Relaxed point defects in YAlC (Cmcm)

Each is one defect in a periodic cell, named by the atoms that it adds and removes. Nearby atoms may have rearranged, and its site needn't be the most stable one. Unless it was free, the lattice is the bulk crystal's, which may come from another functional.

One Al vacancy (Al19C20Y20), relaxed in r2SCAN+rVV10:
59
Lattice="0 0 10.0713 -8.5016 -5.7022 0 17.0032 0 0" pbc="T T T"
Y -5.072 -3.795 1.259
Y -1.694 -3.83 1.259
Y 1.694 -3.83 1.259
Y 5.072 -3.795 1.259
Y 8.502 -3.543 1.259
C 0 -2.065 1.259
C 6.633 -2.071 1.259
C 10.37 -2.071 1.259
C 3.331 -2.028 1.259
C 13.673 -2.028 1.259
Al 1.652 -0.862 1.259
Al 5.041 -0.884 1.259
Al 11.962 -0.884 1.259
Al 15.351 -0.862 1.259
Y 6.794 -1.927 3.718
Y 10.209 -1.927 3.718
Al -6.821 -4.877 3.769
Al -3.418 -4.916 3.806
Al 3.418 -4.916 3.806
Al 6.821 -4.877 3.769
C -5.096 -3.753 3.79
C -1.695 -3.784 3.79
C 1.695 -3.784 3.79
C 5.096 -3.753 3.79
C 8.502 -3.69 3.765
Y 0 -2.006 3.778
Y 3.394 -1.976 3.77
Y 13.609 -1.976 3.77
Al 0 -4.929 3.92
Y -5.122 -3.721 6.295
Y -1.72 -3.717 6.295
Y 1.72 -3.717 6.295
Y 5.122 -3.721 6.295
Y 8.502 -3.699 6.295
C 0 -1.959 6.295
C 3.4 -1.959 6.295
C 6.803 -1.951 6.295
C 10.201 -1.951 6.295
C 13.603 -1.959 6.295
Al 1.69 -0.796 6.295
Al 5.102 -0.801 6.295
Al 8.502 -0.786 6.295
Al 11.901 -0.801 6.295
Al 15.313 -0.796 6.295
Al 0 -4.929 8.669
Al -6.821 -4.877 8.82
Al -3.418 -4.916 8.783
Al 3.418 -4.916 8.783
Al 6.821 -4.877 8.82
C -5.096 -3.753 8.799
C -1.695 -3.784 8.799
C 1.695 -3.784 8.799
C 5.096 -3.753 8.799
C 8.502 -3.69 8.824
Y 0 -2.006 8.811
Y 3.394 -1.976 8.819
Y 13.609 -1.976 8.819
Y 6.794 -1.927 8.871
Y 10.209 -1.927 8.871
